Relaxed structures: Im-3m Mo(110) on R-3c LaAlO3(10-14)

6 cells of Mo(110) on 1 of LaAlO3(10-14), with [1-1-1] along [1-210]; the film is strained by −1.9% and −2.0% in the plane and +1.4% along its normal. The learned potential PET-MAD placed the film on the substrate, for up to three pairs of terminations. DFT then relaxed up to 6 Å on each side of the interface, with the rest of the substrate held and the rest of the film rigid, and the same atoms of each slab alone.

The interface (Al14La14Mo36O42), relaxed in r2SCAN+rVV10:
106
Lattice="5.3496 0 0 0 7.5583 0 0 0 44.8" pbc="T T F"
O 1.676 3.75 6.896
O 3.669 7.53 6.899
La 2.666 1.843 7.846
La 2.683 5.625 7.846
O 0.037 1.844 7.87
O 5.315 5.625 7.868
Al 0.211 3.741 7.987
Al 5.137 7.52 7.988
O 3.907 3.704 8.997
O 1.441 7.483 9.002
O 4.159 0.001 9.498
O 1.188 3.781 9.496
La 0.007 1.851 10.601
O 2.598 1.855 10.574
Al 2.676 3.744 10.579
O 2.753 5.633 10.575
La 5.341 5.63 10.601
Al 2.672 7.523 10.581
O 4.128 3.674 11.793
O 1.222 7.453 11.795
O 3.88 0.045 12.061
O 1.469 3.824 12.062
O 0.15 1.861 13.255
La 2.675 1.861 13.255
Al 0 3.75 13.255
La 2.675 5.64 13.255
O 5.199 5.64 13.255
Al 0 7.53 13.255
O 3.937 3.647 14.515
O 1.413 7.427 14.515
O 4.087 0.081 14.665
O 1.262 3.861 14.665
La 0 1.868 15.925
O 2.524 1.868 15.925
Al 2.675 3.758 15.925
La 0 5.647 15.925
O 2.825 5.647 15.925
Al 2.675 7.537 15.925
O 4.087 3.655 17.185
O 1.262 7.434 17.185
O 3.937 0.089 17.335
O 1.413 3.868 17.335
O 0.15 1.875 18.595
La 2.675 1.875 18.595
Al 0 3.765 18.595
La 2.675 5.654 18.595
O 5.199 5.654 18.595
Al 0 7.544 18.595
O 3.921 3.684 19.837
O 1.435 7.456 19.829
O 4.114 0.071 20.043
O 1.24 3.854 20.041
O 2.574 1.881 21.24
La 0.004 1.887 21.27
Al 2.682 3.767 21.265
O 2.775 5.66 21.261
La 5.347 5.664 21.265
Al 2.667 7.554 21.261
O 4.099 3.703 22.494
O 1.24 7.508 22.474
O 3.886 0.063 22.772
O 1.46 3.815 22.771
O 5.276 5.661 23.794
O 0.072 1.889 23.866
La 2.663 1.892 23.933
Al 5.298 3.769 23.912
La 2.685 5.675 23.913
Al 0.056 7.557 23.905
O 1.519 7.533 25.127
O 3.874 3.726 25.204
Mo 4.974 4.561 26.84
Mo 0.348 7.003 26.834
Mo 3.08 7.136 26.806
Mo 3.986 2.04 26.903
Mo 2.234 4.425 26.851
Mo 1.267 1.988 26.955
Mo 2.215 0.722 29.078
Mo 4.886 0.709 29.093
Mo 0.42 3.251 29.073
Mo 3.106 3.251 29.093
Mo 1.337 5.772 29.072
Mo 3.99 5.767 29.069
Mo 1.326 1.984 31.34
Mo 3.996 1.985 31.337
Mo 2.205 4.508 31.34
Mo 4.877 4.508 31.337
Mo 0.438 7.023 31.333
Mo 3.109 7.019 31.348
Mo 2.215 0.724 33.598
Mo 4.89 0.724 33.598
Mo 0.432 3.243 33.598
Mo 3.107 3.243 33.598
Mo 1.324 5.762 33.598
Mo 3.998 5.762 33.598
Mo 1.327 1.982 35.85
Mo 4.002 1.982 35.85
Mo 2.219 4.501 35.85
Mo 4.894 4.501 35.85
Mo 0.436 7.021 35.85
Mo 3.111 7.021 35.85
Mo 2.219 0.726 38.032
Mo 4.893 0.726 38.032
Mo 0.435 3.245 38.032
Mo 3.11 3.245 38.032
Mo 1.327 5.765 38.032
Mo 4.002 5.765 38.032

The strained slab of Im-3m Mo(110) alone (Mo36), relaxed in r2SCAN+rVV10:
36
Lattice="5.3496 0 0 0 7.5583 0 0 0 25.6" pbc="T T F"
Mo 1.335 1.979 7.216
Mo 4.009 1.979 7.216
Mo 2.227 4.498 7.216
Mo 4.901 4.498 7.216
Mo 0.443 7.018 7.216
Mo 3.117 7.017 7.216
Mo 2.228 0.717 9.396
Mo 4.903 0.717 9.396
Mo 0.445 3.236 9.396
Mo 3.119 3.236 9.396
Mo 1.336 5.756 9.396
Mo 4.011 5.756 9.396
Mo 1.336 1.976 11.661
Mo 4.011 1.976 11.66
Mo 2.228 4.496 11.661
Mo 4.903 4.496 11.661
Mo 0.445 7.015 11.661
Mo 3.119 7.015 11.66
Mo 2.227 0.716 13.922
Mo 4.902 0.716 13.922
Mo 0.444 3.236 13.922
Mo 3.118 3.236 13.922
Mo 1.335 5.755 13.922
Mo 4.01 5.755 13.922
Mo 1.339 1.975 16.174
Mo 4.014 1.975 16.174
Mo 2.231 4.494 16.174
Mo 4.905 4.494 16.174
Mo 0.447 7.013 16.174
Mo 3.122 7.013 16.174
Mo 2.23 0.719 18.356
Mo 4.905 0.719 18.356
Mo 0.447 3.238 18.356
Mo 3.122 3.238 18.356
Mo 1.339 5.757 18.356
Mo 4.013 5.757 18.356

The interface (Al14La14Mo36O42), relaxed in r2SCAN+rVV10:
106
Lattice="5.3496 0 0 0 7.5583 0 0 0 44.8" pbc="T T F"
O 4.331 3.742 6.866
O 4.316 7.544 6.91
O 2.484 1.871 7.774
O 2.603 5.635 7.834
La 5.268 5.641 7.831
La 5.292 1.87 7.867
Al 2.841 3.738 7.956
Al 2.821 7.549 7.978
O 1.307 3.794 9.132
O 1.249 7.492 9.055
O 3.873 0.053 9.449
O 3.935 3.668 9.382
O 0.126 1.863 10.592
La 2.646 1.879 10.617
Al 5.344 3.751 10.572
La 2.647 5.626 10.57
O 5.26 5.645 10.553
Al 0.007 7.535 10.571
O 1.434 7.44 11.813
O 4.011 3.67 11.927
O 1.331 3.849 11.916
O 4.123 0.06 12.034
La 0 1.868 13.247
O 2.524 1.868 13.247
Al 2.675 3.758 13.247
La 0 5.647 13.247
O 2.825 5.647 13.247
Al 2.675 7.537 13.247
O 4.087 3.655 14.507
O 1.262 7.434 14.507
O 3.937 0.089 14.657
O 1.413 3.868 14.657
O 0.15 1.875 15.917
La 2.675 1.875 15.917
Al 0 3.765 15.917
La 2.675 5.654 15.917
O 5.199 5.654 15.917
Al 0 7.544 15.917
O 3.937 3.662 17.177
O 1.413 7.441 17.177
O 4.087 0.096 17.327
O 1.262 3.875 17.327
La 0 1.882 18.587
O 2.524 1.882 18.587
Al 2.675 3.772 18.587
La 0 5.662 18.587
O 2.825 5.662 18.587
Al 2.675 7.551 18.587
O 4.109 3.679 19.823
O 1.3 7.461 19.894
O 3.965 0.093 19.966
O 1.438 3.868 20.031
O 0.135 1.89 21.245
La 2.671 1.881 21.249
O 5.242 5.667 21.238
Al 5.344 3.783 21.255
La 2.673 5.678 21.27
Al 5.34 7.555 21.255
O 3.897 3.704 22.453
O 4.032 0.078 22.597
O 1.318 7.486 22.644
O 1.199 3.858 22.767
O 2.56 1.885 23.843
O 2.761 5.674 23.829
Al 2.721 0 23.904
La 5.343 1.897 23.889
Al 2.721 3.782 23.898
La 5.327 5.698 23.944
O 4.222 3.742 25.074
O 3.992 0.072 25.274
Mo 2.142 0.994 26.783
Mo 0.394 3.618 26.783
Mo 3.014 3.56 26.848
Mo 4.975 0.996 26.942
Mo 3.909 6.137 26.922
Mo 1.282 6.045 26.962
Mo 1.322 2.288 29.078
Mo 3.975 2.292 29.066
Mo 2.199 4.795 29.099
Mo 4.869 4.773 29.105
Mo 0.411 7.328 29.094
Mo 3.092 7.328 29.084
Mo 4.873 1.022 31.348
Mo 0.421 3.538 31.349
Mo 2.196 1.023 31.35
Mo 3.1 3.534 31.355
Mo 1.322 6.055 31.358
Mo 3.993 6.055 31.35
Mo 1.315 2.275 33.609
Mo 3.99 2.275 33.609
Mo 2.207 4.794 33.609
Mo 4.882 4.794 33.609
Mo 0.424 7.314 33.609
Mo 3.099 7.314 33.609
Mo 2.211 1.014 35.862
Mo 4.886 1.014 35.862
Mo 0.427 3.533 35.862
Mo 3.102 3.533 35.862
Mo 1.319 6.053 35.862
Mo 3.994 6.053 35.862
Mo 1.319 2.277 38.043
Mo 3.994 2.277 38.043
Mo 2.21 4.797 38.043
Mo 4.885 4.797 38.043
Mo 0.427 7.316 38.043
Mo 3.102 7.316 38.043

The interface (Al14La14Mo36O42), relaxed in r2SCAN+rVV10:
106
Lattice="5.3496 0 0 0 7.5583 0 0 0 44.8" pbc="T T F"
O 3.652 3.746 6.891
O 1.693 7.523 6.888
O 0.055 1.879 7.851
La 2.665 1.887 7.855
La 2.684 5.663 7.855
O 5.296 5.656 7.853
Al 5.129 3.759 7.975
Al 0.22 7.539 7.975
O 3.93 0.034 9.033
O 1.417 3.813 9.038
O 4.14 3.696 9.465
O 1.208 7.476 9.464
La 0.002 1.863 10.603
O 2.571 1.865 10.582
Al 2.689 3.753 10.587
O 2.78 5.645 10.58
La 5.347 5.641 10.604
Al 2.66 7.532 10.586
O 4.055 0.058 11.877
O 1.296 3.838 11.879
O 3.959 3.661 11.987
O 1.392 7.439 11.988
O 0.15 1.861 13.262
La 2.675 1.861 13.262
Al 0 3.75 13.262
La 2.675 5.64 13.262
O 5.199 5.64 13.262
Al 0 7.53 13.262
O 3.937 3.647 14.522
O 1.413 7.427 14.522
O 4.087 0.081 14.672
O 1.262 3.861 14.672
La 0 1.868 15.932
O 2.524 1.868 15.932
Al 2.675 3.758 15.932
La 0 5.647 15.932
O 2.825 5.647 15.932
Al 2.675 7.537 15.932
O 4.087 3.655 17.192
O 1.262 7.434 17.192
O 3.937 0.089 17.342
O 1.413 3.868 17.342
O 0.15 1.875 18.601
La 2.675 1.875 18.601
Al 0 3.765 18.601
La 2.675 5.654 18.601
O 5.199 5.654 18.601
Al 0 7.544 18.601
O 4.026 0.086 19.944
O 4.007 3.669 19.944
O 1.322 3.859 19.947
O 1.341 7.453 19.946
O 2.791 5.653 21.247
O 2.563 1.873 21.267
La 5.349 1.88 21.278
Al 2.653 3.768 21.271
La 0.003 5.657 21.281
Al 2.698 7.541 21.269
O 4.052 0.039 22.554
O 1.302 3.838 22.559
O 3.94 3.713 22.719
O 1.416 7.468 22.719
O 0.082 1.872 23.811
La 2.667 1.867 23.917
Al 0.062 3.769 23.932
La 2.69 5.647 23.926
O 5.279 5.648 23.873
Al 5.292 7.537 23.926
O 1.497 3.835 25.22
O 3.863 7.531 25.206
Mo 2.27 0.505 26.831
Mo 3.119 3.231 26.832
Mo 5.008 0.651 26.86
Mo 0.376 3.086 26.862
Mo 1.344 5.611 26.915
Mo 4.055 5.677 26.924
Mo 1.37 1.872 29.081
Mo 4.017 1.867 29.082
Mo 2.25 4.386 29.092
Mo 4.929 4.38 29.084
Mo 0.461 6.922 29.089
Mo 3.138 6.912 29.087
Mo 4.915 0.611 31.338
Mo 0.475 3.129 31.34
Mo 1.36 5.649 31.344
Mo 4.029 5.65 31.345
Mo 2.243 0.614 31.352
Mo 3.147 3.127 31.351
Mo 1.357 1.871 33.603
Mo 4.032 1.871 33.603
Mo 2.248 4.39 33.603
Mo 4.923 4.39 33.603
Mo 0.465 6.91 33.603
Mo 3.14 6.91 33.603
Mo 2.252 0.61 35.856
Mo 4.927 0.61 35.856
Mo 0.469 3.129 35.856
Mo 3.144 3.129 35.856
Mo 1.361 5.649 35.856
Mo 4.035 5.649 35.856
Mo 1.36 1.873 38.037
Mo 4.035 1.873 38.037
Mo 2.252 4.393 38.037
Mo 4.927 4.393 38.037
Mo 0.469 6.912 38.037
Mo 3.143 6.912 38.037
